Relaxed crystal structures

LiLa3MnO7 (P21/m), relaxed in r2SCAN+U:
{"group": "P2_1/m", "cell": {"a": 5.468, "b": 5.389, "c": 10.476, "beta": 105.16}, "sites": [["Li", "2e", 0.1533, 0.25, 0.3135], ["La", "2e", 0.5552, 0.25, 0.1424], ["La", "2e", 0.7494, 0.25, 0.5001], ["La", "2e", 0.9236, 0.25, 0.8576], ["Mn", "2e", 0.3399, 0.25, 0.6905], ["O", "2e", 0.0943, 0.25, 0.0841], ["O", "2e", 0.2067, 0.25, 0.5102], ["O", "2e", 0.4803, 0.25, 0.8961], ["O", "4f", 0.112, 0.0046, 0.7086], ["O", "4f", 0.4226, 0.5059, 0.3221]]}

GdMn2O5 (Pbam), relaxed in r2SCAN+U:
{"group": "Pbam", "cell": {"a": 7.352, "b": 8.552, "c": 5.701}, "sites": [["Gd", "4g", 0.1388, 0.3281, 0], ["Mn", "4e", 0, 0, 0.2558], ["Mn", "4h", 0.0881, 0.6501, 0.5], ["O", "4f", 0, 0.5, 0.2741], ["O", "4g", 0.1605, 0.0542, 0], ["O", "4h", 0.1513, 0.0657, 0.5], ["O", "8i", 0.1029, 0.7942, 0.2454]]}

Li5Mn2Fe3O10 (P-1), relaxed in r2SCAN+U:
{"group": "P-1", "cell": {"a": 5.042, "b": 5.233, "c": 7.746, "alpha": 105.82, "beta": 102.81, "gamma": 102.14}, "sites": [["Li", "1a", 0, 0, 0], ["Li", "2i", 0.1233, 0.2239, 0.7381], ["Li", "2i", 0.291, 0.5748, 0.0821], ["Mn", "2i", 0.4059, 0.8044, 0.8139], ["Fe", "1f", 0.5, 0, 0.5], ["Fe", "2i", 0.1908, 0.3899, 0.3879], ["O", "2i", 0.0603, 0.5971, 0.8371], ["O", "2i", 0.1706, 0.7806, 0.5624], ["O", "2i", 0.262, 0.0311, 0.2633], ["O", "2i", 0.3654, 0.1997, 0.9642], ["O", "2i", 0.4543, 0.3739, 0.6324]]}

Li5Mn2Fe3O10 (C2/c), relaxed in r2SCAN+U:
{"group": "I2/a", "cell": {"a": 9.316, "b": 8.516, "c": 9.046, "beta": 87.82}, "sites": [["Fe", "4e", 0.25, 0.124, 0], ["Fe", "8f", 0.0539, 0.1292, 0.4026], ["Mn", "8f", 0.6469, 0.1288, 0.1991], ["Li", "4e", 0.25, 0.6294, 0], ["Li", "8f", 0.0489, 0.6198, 0.3997], ["Li", "8f", 0.6497, 0.605, 0.2007], ["O", "4e", 0.25, 0.3623, 0], ["O", "4e", 0.25, 0.8845, 0], ["O", "8f", 0.0591, 0.3617, 0.4033], ["O", "8f", 0.0491, 0.8905, 0.3959], ["O", "8f", 0.6411, 0.352, 0.1963], ["O", "8f", 0.6521, 0.9038, 0.2016]]}

MgNiMn3O8 (R-3m), relaxed in r2SCAN+U:
{"group": "R-3m", "cell": {"a": 5.79, "c": 14.433}, "sites": [["Mg", "3a", 0, 0, 0], ["Ni", "3b", 0, 0, 0.5], ["Mn", "9e", 0.5, 0, 0], ["O", "6c", 0, 0, 0.2662], ["O", "18h", 0.1542, 0.8458, 0.5969]]}

MgNiMn3O8 (P63mc), relaxed in r2SCAN+U:
{"group": "P6_3mc", "cell": {"a": 5.754, "c": 9.19}, "sites": [["Mg", "2b", "1/3", "2/3", 0.926], ["Ni", "2b", "1/3", "2/3", 0.5296], ["Mn", "6c", 0.164, 0.836, 0.2503], ["O", "2a", 0, 0, 0.3553], ["O", "2b", "1/3", "2/3", 0.1421], ["O", "6c", 0.4812, 0.5188, 0.3699], ["O", "6c", 0.1605, 0.8395, 0.6479]]}

Li2Mn2Si4O11 (P-1), relaxed in r2SCAN+U:
{"group": "P-1", "cell": {"a": 6.986, "b": 7.52, "c": 8.846, "alpha": 100.18, "beta": 100.77, "gamma": 103.27}, "sites": [["Li", "2i", 0.1005, 0.2886, 0.1955], ["Li", "2i", 0.3793, 0.766, 0.846], ["Mn", "2i", 0.1264, 0.882, 0.603], ["Mn", "2i", 0.3826, 0.1296, 0.3912], ["Si", "2i", 0.0289, 0.7252, 0.2274], ["Si", "2i", 0.2553, 0.1124, 0.9672], ["Si", "2i", 0.2596, 0.4716, 0.6028], ["Si", "2i", 0.4651, 0.7307, 0.2284], ["O", "2i", 0.0841, 0.9114, 0.3665], ["O", "2i", 0.0997, 0.2441, 0.935], ["O", "2i", 0.0968, 0.4544, 0.7181], ["O", "2i", 0.1767, 0.9073, 0.8502], ["O", "2i", 0.1793, 0.315, 0.4392], ["O", "2i", 0.2204, 0.6596, 0.183], ["O", "2i", 0.3078, 0.1285, 0.1525], ["O", "2i", 0.3167, 0.6892, 0.5969], ["O", "2i", 0.4389, 0.0837, 0.6316], ["O", "2i", 0.4605, 0.4416, 0.7159], ["O", "2i", 0.4716, 0.2296, 0.9339]]}

Mg4Mn5Te3O18 (C2/c), relaxed in r2SCAN+U:
{"group": "C2/c", "cell": {"a": 15.186, "b": 8.923, "c": 10.546, "beta": 92.18}, "sites": [["Mg", "8f", 0.0262, 0.3496, 0.0526], ["Mg", "8f", 0.2038, 0.143, 0.9269], ["Mn", "4e", 0, 0.801, 0.25], ["Mn", "8f", 0.1409, 0.14, 0.2533], ["Mn", "8f", 0.1605, 0.2656, 0.5581], ["Te", "4a", 0, 0, 0], ["Te", "8f", 0.1631, 0.4994, 0.8063], ["O", "8f", 0.0651, 0.1619, 0.4244], ["O", "8f", 0.0723, 0.0281, 0.6509], ["O", "8f", 0.0754, 0.1602, 0.9435], ["O", "8f", 0.0758, 0.4945, 0.4344], ["O", "8f", 0.1033, 0.3418, 0.7162], ["O", "8f", 0.1043, 0.3515, 0.2022], ["O", "8f", 0.2223, 0.3383, 0.3934], ["O", "8f", 0.2366, 0.3547, 0.9016], ["O", "8f", 0.2537, 0.4877, 0.6806]]}

Mg4Mn5Te3O18 (P-1), relaxed in r2SCAN+U:
{"group": "P-1", "cell": {"a": 8.74, "b": 8.773, "c": 10.539, "alpha": 90, "beta": 89.76, "gamma": 119.88}, "sites": [["Te", "1a", 0, 0, 0], ["Te", "1b", 0, 0, 0.5], ["Te", "2i", 0.6635, 0.332, 0.3327], ["Te", "2i", 0.664, 0.3382, 0.8327], ["Mg", "2i", 0.0408, 0.2634, 0.2106], ["Mg", "2i", 0.7369, 0.7752, 0.2132], ["Mn", "2i", 0.2268, 0.962, 0.2144], ["Mn", "2i", 0.7048, 0.5977, 0.5476], ["Mg", "2i", 0.4002, 0.1076, 0.5461], ["Mn", "2i", 0.8904, 0.293, 0.5427], ["Mn", "2i", 0.3703, 0.9301, 0.8798], ["Mn", "2i", 0.0686, 0.44, 0.8783], ["Mg", "2i", 0.5585, 0.6256, 0.8796], ["O", "2i", 0.0313, 0.1965, 0.3979], ["O", "2i", 0.8072, 0.8357, 0.3973], ["O", "2i", 0.1788, 0.9752, 0.4083], ["O", "2i", 0.6983, 0.5432, 0.7412], ["O", "2i", 0.4669, 0.178, 0.7308], ["O", "2i", 0.8327, 0.3071, 0.7337], ["O", "2i", 0.3654, 0.8621, 0.0713], ["O", "2i", 0.1344, 0.4922, 0.0706], ["O", "2i", 0.505, 0.6345, 0.0667], ["O", "2i", 0.1851, 0.1629, 0.1094], ["O", "2i", 0.8452, 0.0285, 0.1162], ["O", "2i", 0.9713, 0.8178, 0.1166], ["O", "2i", 0.8479, 0.4891, 0.4454], ["O", "2i", 0.5039, 0.3502, 0.4501], ["O", "2i", 0.631, 0.1412, 0.4407], ["O", "2i", 0.5174, 0.8171, 0.785], ["O", "2i", 0.1719, 0.6912, 0.7767], ["O", "2i", 0.3143, 0.4814, 0.7767]]}

Mg2Mn3O8 (P63mc), relaxed in r2SCAN+U:
{"group": "P6_3mc", "cell": {"a": 5.751, "c": 9.255}, "sites": [["Mg", "2b", "1/3", "2/3", 0.927], ["Mg", "2b", "1/3", "2/3", 0.5318], ["Mn", "6c", 0.1638, 0.8362, 0.252], ["O", "2a", 0, 0, 0.3576], ["O", "2b", "1/3", "2/3", 0.1434], ["O", "6c", 0.4816, 0.5184, 0.3697], ["O", "6c", 0.159, 0.841, 0.65]]}

Mg4Mn5Te3O18 (P-1), relaxed in HSE06:
{"group": "P-1", "cell": {"a": 8.722, "b": 8.753, "c": 10.531, "alpha": 90.06, "beta": 89.72, "gamma": 119.87}, "sites": [["Te", "1a", 0, 0, 0], ["Te", "1b", 0, 0, 0.5], ["Te", "2i", 0.6634, 0.3317, 0.3325], ["Te", "2i", 0.6639, 0.3381, 0.8323], ["Mg", "2i", 0.0406, 0.2629, 0.2114], ["Mg", "2i", 0.7371, 0.7752, 0.2138], ["Mn", "2i", 0.2266, 0.9617, 0.2144], ["Mn", "2i", 0.7043, 0.5971, 0.5478], ["Mg", "2i", 0.4001, 0.1075, 0.5462], ["Mn", "2i", 0.8903, 0.2942, 0.5432], ["Mn", "2i", 0.3694, 0.9284, 0.8816], ["Mn", "2i", 0.0683, 0.4403, 0.8788], ["Mg", "2i", 0.5585, 0.6258, 0.8799], ["O", "2i", 0.0327, 0.1965, 0.3986], ["O", "2i", 0.8072, 0.8372, 0.3978], ["O", "2i", 0.1766, 0.9732, 0.4081], ["O", "2i", 0.6995, 0.5427, 0.7411], ["O", "2i", 0.4676, 0.1798, 0.7307], ["O", "2i", 0.8317, 0.3064, 0.7338], ["O", "2i", 0.3665, 0.8622, 0.0723], ["O", "2i", 0.1354, 0.4944, 0.0707], ["O", "2i", 0.5033, 0.6334, 0.0671], ["O", "2i", 0.1844, 0.1618, 0.1091], ["O", "2i", 0.8453, 0.0286, 0.1154], ["O", "2i", 0.9713, 0.8181, 0.1158], ["O", "2i", 0.8469, 0.4883, 0.445], ["O", "2i", 0.5042, 0.3504, 0.449], ["O", "2i", 0.6314, 0.142, 0.4402], ["O", "2i", 0.5169, 0.8172, 0.7846], ["O", "2i", 0.1727, 0.6913, 0.7769], ["O", "2i", 0.3136, 0.4821, 0.7763]]}
